Relaxed structures from a DFT study of an O vacancy in amorphous In-Ga-Zn oxide (In:Ga:Zn = 5:1:3)

They can include metastable forms and reference structures, such as a clean host or a free molecule. Learned potentials proposed many of the starting structures, and made any amorphous part.

A periodic cell (Ga8In40O95Zn24, charge +2), relaxed in r2SCAN:
167
Lattice="12.9703 0 0 0 12.9703 0 0 0 12.9703" pbc="T T T"
Ga 4.865 8.282 0.075
O 11.677 9.662 0.085
In 3.702 5.019 0.164
O 7.692 1.021 0.271
O 3.384 2.882 0.271
O 10.89 3.479 0.255
O 3.519 9.484 0.317
O 12.776 12.16 0.561
O 5.488 12.044 0.709
In 6.217 2.881 0.773
Zn 0.885 0.696 0.897
In 9.223 2.29 0.885
O 9.178 11.29 0.928
O 0.991 7.814 0.986
O 5.622 4.943 1.229
O 9.67 8.048 1.247
O 0.777 2.586 1.524
In 7.417 12.275 1.454
In 7.303 6.263 1.576
O 5.809 7.825 1.629
In 11.036 12.233 1.621
Zn 12.152 3.705 1.831
O 9.279 5.478 1.848
O 12.293 5.686 1.757
In 12.781 9.435 1.834
O 10.465 1.143 2.028
O 2.508 0.444 2.224
O 3.053 4.941 2.248
Zn 3.029 9.365 2.19
O 5.093 1.884 2.326
In 2.862 2.705 2.342
O 7.802 3.031 2.325
In 9.209 9.727 2.377
O 1.461 10.432 2.439
In 4.423 12.559 2.36
In 1.248 6.359 2.609
In 10.632 6.867 2.816
O 7.32 10.495 2.934
O 11.099 10.579 2.932
O 2.959 7.569 3.093
In 4.73 6.022 3.195
Zn 5.822 9.218 3.156
O 7.89 0.236 3.269
O 12.395 7.951 3.337
O 4.294 10.534 3.262
O 11.13 3.438 3.532
In 1.373 12.128 3.511
In 9.033 4.311 3.611
O 6.954 5.763 3.632
O 12.457 12.922 3.553
Zn 11.244 1.543 3.807
In 6.758 1.9 3.793
O 9.166 8.245 3.83
O 0.895 4.876 4.079
O 5.215 12.923 4.284
O 2.728 2.669 4.474
O 5.292 7.847 4.5
Zn 12.042 4.743 4.683
O 10.261 5.774 4.664
In 7.711 11.782 4.717
O 8.321 3.001 5
In 11.515 11.711 5.039
O 3.792 5.463 5.119
Ga 12.71 8.534 5.076
O 0.201 10.323 5.09
Ga 2.278 4.352 5.156
Zn 6.974 7.016 5.159
In 3.196 7.812 5.165
O 2.537 12.425 5.236
In 4.49 11.181 5.346
In 3.898 1.256 5.363
O 1.106 7.433 5.532
Ga 9.464 8.982 5.461
O 9.582 10.857 5.479
O 10.81 0.78 5.584
O 5.737 2.371 5.599
O 6.443 10.584 5.811
O 11.102 8.337 6.062
O 3.132 9.767 6.104
Zn 7.05 3.864 6.23
Zn 9.35 1.928 6.32
O 8.054 0.121 6.393
O 8.041 8.187 6.41
O 12.261 5.338 6.55
O 6.554 5.658 6.641
In 1.503 11.126 6.634
In 10.516 6.434 6.809
O 4.644 0.063 6.96
O 1.827 4.386 6.983
O 12.663 12.081 6.976
O 3.24 7.136 7.21
Zn 11.831 0.986 7.338
In 6.486 1.146 7.269
In 4.534 5.554 7.267
Ga 7.039 9.585 7.275
In 1.131 6.481 7.445
Zn 9.216 11.949 7.425
O 7.854 2.676 7.588
O 10.711 2.749 7.732
In 12.567 3.765 7.915
O 4.591 3.612 8.023
O 9.254 5.412 8.03
O 0.495 1.916 8.083
In 3.341 9.043 8.143
O 1.145 8.564 8.181
O 5.483 9.458 8.166
O 8.51 10.339 8.15
O 2.729 11.313 8.408
O 10.574 12.744 8.521
Zn 2.691 3.443 8.565
In 7.385 6.182 8.572
Zn 12.167 11.531 8.745
In 4.015 0.007 8.932
O 11.031 7.555 8.87
In 9.125 3.423 9.092
O 12.9 5.483 9.109
O 5.347 6.664 9.074
O 5.894 1.073 9.3
In 9.641 9.066 9.341
O 2.642 5.189 9.57
O 7.812 7.946 9.566
O 3.008 1.743 9.704
In 5.492 3.185 9.846
O 7.268 4.38 9.777
In 12.918 8.48 9.841
O 11.522 10.068 9.816
Zn 5.542 8.587 9.88
Zn 11.075 5.994 9.95
In 0.788 1.318 10.114
O 0.555 12.143 10.116
Ga 10.306 0.481 10.225
O 8.834 1.569 10.243
O 3.548 9.099 10.199
Zn 4.087 6.16 10.435
In 2.387 10.875 10.506
O 11.739 1.49 10.611
O 10.261 4.419 10.629
Ga 1.154 5.263 10.646
O 0.51 3.46 10.856
O 3.991 12.206 10.994
O 0.732 7.061 11.137
In 7.173 0.745 11.158
O 4.97 4.614 11.347
O 7.19 11.683 11.334
Zn 11.594 3.179 11.417
O 0.957 9.736 11.4
Zn 7.675 8.104 11.532
O 9.294 9.193 11.485
O 10.427 12.152 11.506
Zn 6.863 4.97 11.63
In 12.33 11.201 11.699
In 3.641 1.264 11.849
O 5.593 2.007 11.781
O 5.994 9.066 11.781
Zn 8.907 11.082 11.918
O 11.035 6.689 12.029
Zn 5.447 11.051 11.972
O 1.613 1.096 12.092
O 3.814 6.96 12.252
Zn 2.089 8.295 12.32
O 7.837 6.443 12.462
O 1.591 5.106 12.575
Ga 10.494 8.361 12.624
Zn 1.34 3.152 12.673
O 7.995 3.711 12.664
In 9.648 5.148 12.657
Zn 12.931 6.427 12.944

A periodic cell (Ga8In40O95Zn24, charge +2), relaxed in HSE06:
167
Lattice="12.9703 0 0 0 12.9703 0 0 0 12.9703" pbc="T T T"
In 3.744 5 0.109
Ga 4.841 8.265 0.059
O 11.711 9.657 0.091
O 7.707 0.987 0.265
O 3.396 2.878 0.26
O 10.907 3.481 0.27
O 3.487 9.444 0.327
O 12.769 12.203 0.541
In 6.287 2.78 0.737
O 5.532 11.994 0.74
In 9.264 2.249 0.84
Zn 0.932 0.706 0.858
O 5.754 4.827 0.882
O 9.182 11.27 0.945
O 0.97 7.811 1.004
O 9.74 8.062 1.28
O 0.831 2.598 1.517
In 7.443 12.26 1.479
In 7.237 6.173 1.589
O 5.725 7.764 1.64
In 11.051 12.205 1.612
Zn 12.201 3.702 1.813
O 12.299 5.682 1.774
O 9.241 5.475 1.888
In 12.752 9.405 1.878
O 10.439 1.092 2.034
O 2.536 0.449 2.207
O 3.168 4.993 2.208
Zn 2.991 9.393 2.192
O 5.137 1.875 2.304
In 2.909 2.733 2.32
O 7.868 3.003 2.313
In 4.443 12.575 2.34
In 9.218 9.711 2.398
O 1.411 10.436 2.466
In 1.237 6.374 2.603
In 10.617 6.857 2.836
O 11.098 10.568 2.924
O 7.341 10.476 2.961
Zn 5.802 9.233 3.132
O 2.882 7.613 3.159
O 4.279 10.555 3.238
O 7.846 0.219 3.295
In 4.634 6.174 3.254
O 12.39 7.926 3.38
O 11.224 3.385 3.533
In 1.392 12.159 3.48
In 9.204 4.185 3.567
O 6.718 5.811 3.589
O 12.467 12.879 3.574
Zn 11.264 1.486 3.803
In 6.784 1.926 3.777
O 9.173 8.226 3.841
O 0.945 4.884 4.048
O 5.169 12.925 4.271
O 2.782 2.705 4.442
O 10.296 5.72 4.64
O 5.219 7.954 4.553
Zn 12.105 4.739 4.683
In 7.736 11.777 4.741
O 8.351 3.021 4.993
Ga 12.685 8.494 5.133
In 11.528 11.688 5.063
Ga 2.295 4.368 5.164
O 3.766 5.515 5.153
Zn 6.886 7.039 5.156
In 3.122 7.863 5.223
O 0.164 10.277 5.159
O 2.519 12.442 5.215
In 3.909 1.273 5.334
In 4.475 11.185 5.308
Ga 9.441 8.963 5.474
O 9.589 10.838 5.469
O 10.808 0.759 5.586
O 5.764 2.367 5.565
O 1.074 7.405 5.628
O 6.42 10.665 5.844
O 11.057 8.281 6.081
O 3.114 9.814 6.126
Zn 7.065 3.88 6.212
Zn 9.346 1.931 6.338
O 8.065 0.126 6.416
O 7.975 8.228 6.375
O 12.251 5.281 6.555
O 6.571 5.675 6.643
In 1.503 11.172 6.62
In 10.53 6.377 6.805
O 4.617 0.125 6.952
O 1.817 4.371 6.972
O 12.661 12.074 6.989
In 6.481 1.15 7.242
O 3.269 7.18 7.231
Zn 11.813 0.974 7.339
In 4.563 5.606 7.252
Ga 7.019 9.614 7.269
In 1.192 6.446 7.541
Zn 9.204 11.947 7.465
O 7.815 2.698 7.601
O 10.673 2.747 7.751
In 12.53 3.751 7.934
O 4.595 3.674 8.006
O 9.238 5.419 8.022
O 0.445 1.915 8.099
O 8.518 10.315 8.149
O 1.179 8.516 8.248
In 3.343 9.081 8.163
O 5.48 9.489 8.176
O 2.707 11.352 8.406
O 10.577 12.742 8.539
Zn 2.711 3.488 8.559
In 7.387 6.179 8.602
Zn 12.169 11.537 8.767
In 4.001 0.032 8.914
O 11.025 7.563 8.904
In 9.106 3.429 9.108
O 12.864 5.459 9.114
O 5.362 6.688 9.062
O 5.888 1.087 9.27
In 9.635 9.054 9.361
O 2.563 5.291 9.483
O 7.82 7.935 9.592
O 2.993 1.763 9.669
In 5.555 3.191 9.777
O 7.285 4.405 9.824
In 12.904 8.49 9.85
O 11.516 10.065 9.825
Zn 5.561 8.608 9.882
Zn 11.072 6.005 9.982
In 0.773 1.326 10.114
O 0.549 12.156 10.135
Ga 10.316 0.482 10.239
O 8.832 1.55 10.227
O 3.575 9.165 10.202
Zn 4.065 6.156 10.379
In 2.388 10.905 10.502
O 11.738 1.491 10.642
O 10.258 4.417 10.628
Ga 1.134 5.275 10.647
O 0.516 3.468 10.858
O 3.99 12.239 10.976
In 7.18 0.734 11.133
O 0.681 7.06 11.148
O 4.885 4.564 11.219
O 7.206 11.686 11.306
Zn 11.592 3.196 11.412
O 0.967 9.75 11.378
O 9.299 9.178 11.506
O 10.435 12.144 11.509
Zn 7.682 8.071 11.561
Zn 6.768 4.915 11.744
In 12.339 11.198 11.709
In 3.652 1.318 11.783
O 5.617 1.988 11.754
O 6.001 9.058 11.805
Zn 8.914 11.074 11.926
Zn 5.471 11.064 11.96
O 1.643 1.115 12.059
O 11.011 6.672 12.062
O 3.827 6.942 12.212
Zn 2.061 8.302 12.327
O 7.831 6.415 12.498
O 8.072 3.64 12.62
O 1.62 5.115 12.552
Ga 10.513 8.363 12.637
Zn 1.37 3.165 12.66
In 9.624 5.13 12.665
Zn 12.918 6.421 12.954

A periodic cell (Ga8In40O95Zn24, charge +2), relaxed in r2SCAN:
167
Lattice="12.9703 0 0 0 12.9703 0 0 0 12.9703" pbc="T T T"
Ga 4.856 8.278 0.059
O 11.641 9.659 0.08
O 10.885 3.461 0.224
In 3.695 5.011 0.172
O 7.721 1.006 0.259
O 3.372 2.863 0.288
O 3.504 9.477 0.306
O 12.799 12.099 0.583
O 5.47 12.065 0.69
In 6.207 2.894 0.768
Zn 0.846 0.687 0.921
In 9.216 2.296 0.888
O 9.151 11.259 0.895
O 0.969 7.831 0.971
O 9.623 8.038 1.223
O 5.612 4.959 1.26
In 7.408 12.273 1.431
O 0.752 2.573 1.544
In 7.315 6.283 1.543
In 10.993 12.214 1.525
O 5.814 7.832 1.607
O 12.275 5.699 1.738
Zn 12.136 3.718 1.815
O 9.283 5.471 1.812
In 12.775 9.457 1.816
O 10.476 1.122 1.981
O 2.512 0.437 2.208
O 3.032 4.935 2.243
Zn 3.024 9.381 2.179
O 5.09 1.877 2.321
In 2.85 2.7 2.349
O 7.784 3.025 2.309
In 9.195 9.719 2.365
In 4.433 12.567 2.369
In 1.242 6.375 2.585
O 1.44 10.389 2.554
In 10.626 6.864 2.798
O 7.307 10.494 2.911
O 11.071 10.62 2.915
O 2.961 7.577 3.06
Zn 5.817 9.221 3.144
In 4.74 6.03 3.151
O 7.869 0.225 3.259
O 12.359 7.989 3.323
O 4.293 10.546 3.254
O 11.098 3.433 3.504
In 1.379 12.158 3.508
In 8.981 4.346 3.596
O 7.008 5.766 3.614
O 12.474 12.946 3.558
Zn 11.249 1.542 3.751
In 6.735 1.892 3.784
O 9.174 8.24 3.81
O 0.867 4.881 4.033
O 5.199 12.934 4.302
O 2.723 2.681 4.472
O 5.295 7.849 4.464
O 10.26 5.765 4.649
Zn 12.026 4.721 4.668
In 7.678 11.76 4.698
O 8.28 3.01 4.965
O 3.821 5.488 5.039
In 11.461 11.705 4.961
Ga 2.293 4.405 5.074
In 3.2 7.823 5.133
Ga 12.68 8.543 5.075
Zn 6.929 6.975 5.168
O 0.114 10.343 5.2
O 2.526 12.456 5.241
In 4.472 11.189 5.35
In 3.882 1.276 5.398
O 10.717 0.738 5.499
O 1.093 7.446 5.482
Ga 9.441 8.948 5.457
O 9.55 10.827 5.473
O 5.73 2.363 5.608
O 6.417 10.552 5.797
O 11.074 8.298 6.065
O 3.091 9.79 6.082
Zn 9.268 1.858 6.217
Zn 7.036 3.853 6.232
O 8.007 0.082 6.381
O 8.009 8.151 6.39
O 12.256 5.284 6.551
O 6.466 5.617 6.638
In 1.487 11.189 6.643
In 10.502 6.388 6.806
O 1.972 4.561 6.898
O 4.624 0.058 6.985
O 12.687 12.239 7.014
O 3.253 7.163 7.167
Zn 11.637 0.921 7.3
In 6.468 1.141 7.281
In 4.416 5.475 7.258
Ga 7.002 9.538 7.259
In 1.119 6.493 7.392
Zn 9.147 11.886 7.409
O 7.91 2.624 7.532
O 10.794 2.651 7.71
O 4.506 3.524 8.009
In 12.557 3.747 7.955
O 9.2 5.333 7.965
In 3.315 9.045 8.115
O 8.471 10.281 8.144
O 0.935 2.217 8.226
O 1.12 8.537 8.162
O 5.458 9.446 8.172
O 2.721 11.306 8.416
Zn 2.573 3.36 8.491
O 10.505 12.654 8.522
In 7.326 6.112 8.554
Zn 12.178 11.533 8.74
O 11.02 7.508 8.85
In 4.056 12.939 8.981
In 9.094 3.389 9.076
O 12.907 5.464 9.122
O 5.305 6.625 9.073
O 5.936 1.038 9.314
In 9.631 9.017 9.307
O 7.821 7.868 9.533
O 2.648 5.098 9.592
O 7.184 4.283 9.725
In 12.909 8.451 9.826
O 11.52 10.05 9.784
O 3.174 1.694 9.867
In 5.314 3.115 9.883
Zn 5.484 8.531 9.866
Zn 11.101 5.974 9.97
O 0.564 12.149 10.122
Ga 10.32 0.458 10.21
In 0.862 1.331 10.158
O 3.503 9.051 10.179
O 8.865 1.562 10.251
O 11.759 1.521 10.402
Zn 4.065 6.114 10.439
In 2.39 10.842 10.512
O 10.244 4.393 10.591
Ga 1.161 5.229 10.657
O 0.488 3.448 10.945
O 4.008 12.127 11.025
O 0.724 7.038 11.13
In 7.188 0.758 11.158
O 7.211 11.689 11.332
Zn 11.567 3.128 11.389
O 4.962 4.587 11.384
O 9.281 9.182 11.446
O 0.942 9.71 11.389
Zn 7.657 8.079 11.483
O 10.467 12.183 11.547
Zn 6.87 4.924 11.563
In 12.349 11.176 11.689
O 5.589 1.971 11.823
O 5.982 9.049 11.751
Zn 8.928 11.076 11.879
In 3.659 1.167 11.955
O 11.018 6.681 12.007
Zn 5.477 11.031 11.961
O 1.61 1.051 12.134
O 3.808 6.952 12.247
Zn 2.088 8.263 12.303
O 7.819 6.416 12.416
O 7.986 3.698 12.648
O 1.595 5.117 12.597
In 9.636 5.131 12.629
Ga 10.462 8.352 12.607
Zn 1.345 3.153 12.713
Zn 12.921 6.427 12.931

A periodic cell (Ga8In40O95Zn24, charge +2), relaxed in HSE06:
167
Lattice="12.9703 0 0 0 12.9703 0 0 0 12.9703" pbc="T T T"
Ga 4.833 8.266 0.048
In 3.734 4.997 0.133
O 11.677 9.664 0.088
O 10.884 3.466 0.239
O 7.723 0.985 0.253
O 3.387 2.861 0.283
O 3.474 9.443 0.315
O 12.788 12.15 0.554
In 6.256 2.827 0.743
O 5.514 12.014 0.721
In 9.242 2.258 0.843
Zn 0.889 0.701 0.89
O 9.152 11.248 0.908
O 0.952 7.823 0.991
O 5.672 4.85 1.067
O 9.699 8.06 1.254
O 0.799 2.585 1.541
In 11.003 12.191 1.51
In 7.43 12.267 1.454
In 7.244 6.189 1.557
O 5.742 7.778 1.614
Zn 12.176 3.716 1.8
O 12.281 5.695 1.758
O 9.244 5.479 1.853
In 12.75 9.425 1.857
O 10.456 1.082 1.98
O 2.539 0.442 2.197
O 3.105 4.975 2.218
Zn 2.985 9.392 2.181
O 5.133 1.86 2.305
In 2.891 2.719 2.333
O 7.851 3.002 2.297
In 9.201 9.712 2.385
In 4.454 12.577 2.352
In 1.257 6.36 2.561
O 1.397 10.401 2.557
In 10.61 6.867 2.819
O 7.324 10.478 2.935
O 11.065 10.624 2.912
O 2.905 7.598 3.108
Zn 5.796 9.226 3.121
In 4.672 6.131 3.19
O 4.275 10.56 3.227
O 7.835 0.212 3.28
O 12.337 7.983 3.364
O 11.182 3.39 3.509
In 1.402 12.176 3.481
In 9.155 4.222 3.551
O 6.779 5.814 3.58
O 12.495 12.914 3.578
Zn 11.272 1.491 3.742
In 6.764 1.916 3.766
O 9.174 8.233 3.82
O 0.911 4.886 4.01
O 5.165 12.922 4.292
O 2.778 2.704 4.447
O 5.224 7.944 4.518
O 10.285 5.722 4.625
Zn 12.082 4.734 4.666
In 7.69 11.754 4.717
O 8.314 3.027 4.952
In 11.469 11.685 4.965
Ga 2.307 4.409 5.087
O 3.797 5.526 5.075
Ga 12.655 8.515 5.122
Zn 6.847 6.999 5.165
In 3.14 7.846 5.176
O 2.52 12.457 5.22
O 0.078 10.311 5.259
In 4.455 11.174 5.306
In 3.903 1.279 5.369
O 10.721 0.716 5.497
Ga 9.416 8.936 5.469
O 9.553 10.814 5.466
O 5.763 2.351 5.578
O 1.064 7.432 5.558
O 6.394 10.62 5.827
O 11.032 8.256 6.08
O 3.073 9.815 6.1
Zn 9.271 1.854 6.228
Zn 7.056 3.862 6.213
O 8.02 0.078 6.397
O 7.954 8.181 6.364
O 12.24 5.258 6.555
O 6.487 5.626 6.644
In 1.49 11.223 6.63
In 10.507 6.352 6.804
O 1.917 4.536 6.888
O 4.606 0.119 6.982
O 12.701 12.238 7.032
O 3.261 7.177 7.19
Zn 11.634 0.912 7.295
In 6.473 1.138 7.258
In 4.453 5.52 7.255
Ga 6.984 9.561 7.253
Zn 9.148 11.874 7.431
O 7.899 2.63 7.531
In 1.152 6.468 7.459
O 10.788 2.646 7.721
O 4.495 3.582 7.999
In 12.545 3.744 7.955
O 9.194 5.339 7.963
In 3.313 9.063 8.125
O 8.478 10.256 8.141
O 0.914 2.228 8.25
O 1.143 8.496 8.215
O 5.453 9.453 8.173
O 2.711 11.335 8.412
Zn 2.566 3.389 8.484
O 10.51 12.657 8.532
In 7.334 6.113 8.573
Zn 12.183 11.541 8.76
O 11.01 7.518 8.88
In 4.045 12.962 8.964
In 9.086 3.39 9.079
O 12.874 5.451 9.124
O 5.321 6.637 9.066
O 5.938 1.052 9.288
In 9.624 9.008 9.329
O 2.584 5.173 9.536
O 7.829 7.852 9.564
O 7.198 4.294 9.738
O 3.176 1.713 9.834
In 5.356 3.12 9.827
In 12.897 8.46 9.833
O 11.518 10.049 9.793
Zn 5.495 8.546 9.868
Zn 11.091 5.98 9.992
O 0.566 12.163 10.138
Ga 10.326 0.458 10.217
In 0.844 1.343 10.162
O 8.864 1.551 10.241
O 3.523 9.097 10.172
O 11.755 1.521 10.438
Zn 4.045 6.109 10.398
In 2.395 10.863 10.5
O 10.225 4.396 10.595
Ga 1.141 5.244 10.66
O 0.482 3.465 10.958
O 4.006 12.156 11.011
In 7.191 0.753 11.135
O 0.675 7.039 11.142
O 4.922 4.561 11.297
O 7.224 11.697 11.301
Zn 11.557 3.153 11.383
O 0.954 9.724 11.366
Zn 7.663 8.058 11.516
O 9.287 9.171 11.468
O 10.473 12.172 11.54
Zn 6.828 4.889 11.612
In 12.361 11.177 11.693
O 5.607 1.961 11.798
O 5.984 9.044 11.77
In 3.666 1.215 11.896
Zn 5.496 11.048 11.949
Zn 8.931 11.073 11.886
O 10.994 6.671 12.04
O 1.635 1.079 12.106
O 3.815 6.937 12.218
Zn 2.063 8.268 12.311
O 7.807 6.393 12.454
O 8.031 3.659 12.622
O 1.623 5.129 12.586
In 9.617 5.127 12.649
Ga 10.486 8.362 12.62
Zn 1.372 3.171 12.705
Zn 12.906 6.423 12.943

A periodic cell (Ga8In40O95Zn24, charge +2), relaxed in r2SCAN:
167
Lattice="12.9703 0 0 0 12.9703 0 0 0 12.9703" pbc="T T T"
Ga 4.919 8.215 0.049
O 11.665 9.637 0.046
O 10.889 3.451 0.242
In 3.698 4.992 0.159
O 7.638 1.099 0.286
O 3.443 2.831 0.346
O 3.817 9.664 0.288
O 12.723 12.193 0.506
O 5.101 12.483 0.579
In 6.196 2.879 0.803
Zn 0.867 0.698 0.868
In 9.207 2.304 0.924
O 1.042 7.826 0.917
O 9.184 11.346 0.932
O 5.616 4.946 1.235
O 9.645 8.052 1.206
In 7.285 12.248 1.238
O 0.775 2.594 1.479
In 7.333 6.234 1.55
O 5.801 7.76 1.629
In 11.028 12.256 1.639
O 12.312 5.702 1.711
Zn 12.16 3.715 1.801
O 9.31 5.471 1.827
In 12.8 9.434 1.775
O 10.438 1.155 2.067
Zn 3.075 9.428 2.111
O 2.474 0.47 2.241
O 3.041 4.974 2.233
O 7.795 3.065 2.345
In 9.185 9.753 2.315
O 1.484 10.472 2.307
O 5.076 1.935 2.42
In 2.82 2.729 2.377
In 4.406 12.638 2.489
In 1.266 6.387 2.572
In 10.632 6.888 2.777
O 7.229 10.498 2.753
O 11.105 10.562 2.9
O 2.966 7.635 3.043
O 7.737 0.199 3.116
Zn 5.798 9.204 3.141
In 4.751 6.034 3.154
O 12.416 7.953 3.283
O 4.3 10.576 3.261
O 11.14 3.462 3.518
In 1.36 12.1 3.493
O 12.45 12.92 3.529
In 9.019 4.345 3.624
O 7.001 5.757 3.619
Zn 11.258 1.569 3.815
In 6.77 1.911 3.809
O 9.148 8.277 3.771
O 0.9 4.894 4.042
O 5.234 12.92 4.376
O 2.712 2.669 4.501
O 5.3 7.83 4.474
O 10.263 5.812 4.642
In 7.643 11.788 4.609
Zn 12.049 4.767 4.662
O 8.325 3.006 5.004
Ga 12.717 8.534 5.032
O 0.228 10.326 5.01
In 11.502 11.694 4.996
Ga 2.277 4.373 5.129
O 3.797 5.474 5.08
Zn 6.982 6.997 5.148
In 3.193 7.797 5.128
O 2.534 12.423 5.216
In 3.888 1.271 5.416
Ga 9.463 8.989 5.407
O 9.545 10.866 5.409
In 4.488 11.172 5.387
O 1.1 7.425 5.505
O 10.799 0.766 5.565
O 5.737 2.358 5.628
O 6.455 10.525 5.735
O 11.103 8.35 6.013
O 3.118 9.748 6.079
O 8.011 0.098 6.311
Zn 9.342 1.916 6.313
Zn 7.03 3.83 6.256
O 8.066 8.175 6.377
O 12.24 5.326 6.539
O 6.557 5.642 6.633
In 1.496 11.122 6.602
In 10.497 6.442 6.794
O 1.82 4.389 6.947
O 12.634 12.028 6.935
O 4.622 0.036 6.991
O 3.238 7.121 7.174
Ga 7.042 9.561 7.236
Zn 11.815 0.953 7.317
In 6.477 1.098 7.288
In 4.534 5.544 7.262
Zn 9.201 11.939 7.333
In 1.121 6.452 7.423
O 7.851 2.621 7.581
O 10.666 2.715 7.742
In 12.515 3.731 7.897
O 4.606 3.607 8.018
O 9.264 5.387 8.046
O 0.436 1.885 8.061
In 3.324 9.017 8.115
O 5.478 9.443 8.127
O 8.487 10.351 8.132
O 1.132 8.514 8.167
O 2.713 11.279 8.374
Zn 2.673 3.415 8.482
O 10.55 12.716 8.472
In 7.372 6.121 8.579
Zn 12.149 11.513 8.717
O 11.023 7.525 8.831
In 3.972 0.017 8.969
In 9.078 3.369 9.107
O 12.871 5.429 9.099
O 5.339 6.65 9.072
O 5.899 0.995 9.331
In 9.641 9.056 9.29
O 2.628 5.182 9.521
O 7.836 7.914 9.5
O 2.958 1.762 9.554
O 7.204 4.306 9.763
In 12.891 8.43 9.814
Zn 5.526 8.57 9.844
O 11.525 10.033 9.777
In 5.352 3.115 9.902
Zn 11.028 5.938 9.891
In 0.853 1.297 10.108
O 0.54 12.115 10.094
Ga 10.307 0.448 10.186
O 8.8 1.487 10.247
O 3.508 9.042 10.179
Zn 4.053 6.153 10.417
In 2.34 10.838 10.448
O 11.768 1.404 10.627
O 10.256 4.354 10.615
Ga 1.145 5.197 10.61
O 0.516 3.395 10.851
O 3.953 12.122 10.97
O 0.718 7.004 11.1
In 7.133 0.703 11.191
Zn 11.598 3.108 11.411
O 4.939 4.635 11.361
O 9.289 9.167 11.439
O 0.949 9.69 11.389
O 10.374 12.072 11.415
Zn 7.694 8.038 11.462
Zn 6.857 4.92 11.605
O 6.017 8.968 11.72
In 12.301 11.183 11.67
O 5.554 1.991 11.781
Zn 8.896 11.017 11.946
O 7.071 11.683 11.891
O 11.026 6.665 11.983
O 1.744 1.037 12.096
Zn 2.082 8.207 12.191
Zn 5.168 10.916 12.179
In 3.806 0.923 12.307
O 3.753 6.984 12.266
O 7.841 6.405 12.429
O 1.619 5.054 12.527
Zn 1.449 3.077 12.618
In 9.657 5.118 12.629
Ga 10.485 8.331 12.585
O 7.988 3.716 12.682
Zn 12.945 6.402 12.908
